Relaxed structures: R-3 ZnPdF6(0001) on R-3c Al2O3(0001)

2 cells of ZnPdF6(0001) on 2 of Al2O3(0001), with [11-20] along [1-210]; the film is strained by −2.4% and −2.4% in the plane and +2.5% along its normal. The learned potential PET-MAD placed the film on the substrate, for up to three pairs of terminations. DFT then relaxed up to 6 Å on each side of the interface, with the rest of the substrate held and the rest of the film rigid, and the same atoms of each slab alone.

The interface (32 Al, 48 F, 48 O, 8 Pd and 8 Zn atoms), relaxed in r2SCAN+rVV10:
144
Lattice="4.7491 0 0 0 8.2256 0 0 0 48" pbc="T T F"
Al 0.001 2.742 7.03
Al 2.375 6.855 7.03
O 3.249 0.062 7.223
O 0.804 1.268 7.223
O 3.071 2.781 7.222
O 0.875 4.175 7.223
O 3.178 5.381 7.223
O 0.697 6.894 7.222
Al 2.375 1.37 8.105
Al 0 5.483 8.105
Al 0 0 8.369
Al 2.375 4.112 8.369
O 1.637 0.089 9.37
O 3.853 1.371 9.371
O 1.634 2.649 9.369
O 4.012 4.202 9.37
O 1.478 5.484 9.371
O 4.009 6.762 9.369
Al 0 2.741 10.244
Al 2.375 6.854 10.244
Al 2.374 1.371 10.701
Al 0 5.484 10.701
O 0.727 1.482 11.547
O 3.295 2.742 11.547
O 0.727 4.001 11.547
O 3.102 5.595 11.547
O 0.92 6.855 11.547
O 3.102 8.114 11.547
Al 0 0 12.385
Al 2.375 4.113 12.385
Al 0 2.742 12.867
Al 2.375 6.855 12.867
O 1.454 0 13.706
O 4.022 1.26 13.706
O 1.647 2.853 13.706
O 3.829 4.113 13.706
O 1.647 5.372 13.706
O 4.022 6.966 13.706
Al 2.375 1.371 14.544
Al 0 5.484 14.544
Al 0 0 15.026
Al 2.375 4.113 15.026
O 3.102 0.111 15.864
O 0.92 1.371 15.864
O 3.102 2.631 15.864
O 0.727 4.224 15.864
O 3.295 5.484 15.864
O 0.727 6.743 15.864
Al 0 2.742 16.702
Al 2.375 6.855 16.702
Al 2.375 1.371 17.185
Al 0 5.484 17.185
O 4.022 1.482 18.023
O 1.454 2.742 18.023
O 4.022 4.001 18.023
O 1.647 5.595 18.023
O 3.829 6.855 18.023
O 1.647 8.114 18.023
Al 4.748 0.008 18.848
Al 2.375 4.105 18.866
Al 2.379 6.866 19.343
Al 4.744 2.733 19.361
O 3.288 0 20.184
O 0.748 1.263 20.166
O 3.098 2.854 20.207
O 0.918 4.134 20.189
O 3.11 5.372 20.2
O 0.721 6.941 20.163
Al 0.003 5.484 21.011
Al 2.363 1.388 21.202
Al 4.747 0.003 21.43
Al 2.392 4.106 21.518
O 1.575 0.083 22.272
O 3.877 1.318 22.29
O 1.588 2.716 22.33
O 4.022 6.763 22.33
O 4.04 4.114 22.376
O 1.597 5.542 22.393
Al 0.002 2.566 23.116
Al 2.419 7.041 23.051
Zn 0.052 5.424 23.616
F 0.746 1.43 24.504
F 3.172 8.058 24.49
F 3.345 2.729 24.561
F 0.99 6.897 24.581
F 0.851 3.953 24.691
F 3.156 5.493 24.717
Pd 0.024 0.025 25.664
Pd 2.474 4.005 25.772
F 1.566 0.023 26.838
F 3.961 1.325 26.827
F 4.058 6.879 26.831
F 1.716 2.64 26.879
F 4.027 4.09 26.887
F 1.652 5.335 26.912
Zn 0.075 2.675 28.043
Zn 2.428 6.828 28.007
F 0.902 1.32 29.217
F 3.205 2.662 29.216
F 0.841 4.098 29.219
F 3.277 5.433 29.217
F 0.831 6.774 29.216
F 3.215 8.21 29.219
Pd 2.443 1.322 30.359
Pd 0.068 5.435 30.359
F 3.985 1.326 31.5
F 1.67 2.656 31.502
F 4.055 4.098 31.507
F 1.61 5.439 31.5
F 4.044 6.769 31.502
F 1.68 8.211 31.507
Zn 2.44 4.066 32.691
Zn 0.065 8.178 32.691
F 0.841 1.356 33.88
F 3.277 2.691 33.879
F 0.831 4.033 33.878
F 3.215 5.468 33.88
F 0.902 6.803 33.879
F 3.205 8.146 33.878
Pd 0.068 2.693 35.021
Pd 2.443 6.806 35.021
F 4.055 1.356 36.169
F 1.61 2.697 36.163
F 4.044 4.027 36.164
F 1.68 5.469 36.169
F 3.985 6.81 36.163
F 1.67 8.14 36.164
Zn 2.436 1.343 37.303
Zn 0.079 5.412 37.334
F 0.814 1.36 38.473
F 3.245 2.68 38.503
F 0.875 4.048 38.495
F 3.227 5.446 38.644
F 0.892 6.875 38.66
F 3.231 8.188 38.654
Pd 2.419 3.915 39.714
Pd 0.088 0.141 39.753
Zn 2.45 6.727 40.047
F 1.645 2.616 40.748
F 4.068 1.428 40.819
F 3.91 3.996 40.817
F 1.624 0.086 40.867
F 1.614 5.217 40.879
F 4.131 7.047 40.956

The strained slab of R-3 ZnPdF6(0001) alone (48 F, 8 Pd and 8 Zn atoms), relaxed in r2SCAN+rVV10:
64
Lattice="4.7491 0 0 0 8.2256 0 0 0 30.24" pbc="T T F"
F 3.127 5.197 6.858
F 0.914 7.054 6.937
F 3.368 0.045 6.998
F 3.203 2.591 7.025
F 0.883 3.935 6.97
F 0.866 1.444 7.097
Zn 0.066 5.542 7.726
Pd 0.101 0.122 8.113
Pd 2.426 3.886 8.074
F 4.026 4.069 9.171
F 1.616 5.378 9.157
F 4.043 6.802 9.164
F 1.641 0.004 9.34
F 4.009 1.343 9.327
F 1.704 2.673 9.356
Zn 2.434 6.84 10.439
Zn 0.074 2.686 10.49
F 0.906 1.332 11.651
F 3.209 2.674 11.65
F 0.844 4.11 11.653
F 3.281 5.445 11.651
F 0.835 6.787 11.65
F 3.219 8.223 11.653
Pd 2.446 1.335 12.794
Pd 0.072 5.448 12.794
F 3.988 1.339 13.935
F 1.673 2.669 13.937
F 4.059 4.11 13.941
F 1.614 5.452 13.935
F 4.048 6.782 13.937
F 1.684 8.223 13.941
Zn 2.443 4.078 15.125
Zn 0.069 8.191 15.125
F 0.844 1.368 16.315
F 3.281 2.703 16.313
F 0.835 4.045 16.312
F 3.219 5.481 16.315
F 0.906 6.816 16.313
F 3.209 8.158 16.312
Pd 0.072 2.706 17.456
Pd 2.446 6.819 17.456
F 4.059 1.369 18.603
F 1.614 2.71 18.597
F 4.048 4.04 18.599
F 1.684 5.481 18.603
F 3.988 6.823 18.597
F 1.673 8.152 18.599
Zn 2.44 1.356 19.738
Zn 0.082 5.425 19.769
F 0.818 1.373 20.908
F 3.249 2.693 20.938
F 0.879 4.061 20.929
F 3.231 5.459 21.079
F 0.896 6.887 21.095
F 3.235 8.201 21.089
Pd 2.423 3.928 22.148
Pd 0.091 0.154 22.188
Zn 2.454 6.74 22.481
F 1.649 2.628 23.182
F 1.628 0.098 23.301
F 4.072 1.44 23.253
F 3.914 4.009 23.252
F 1.618 5.229 23.314
F 4.135 7.06 23.391
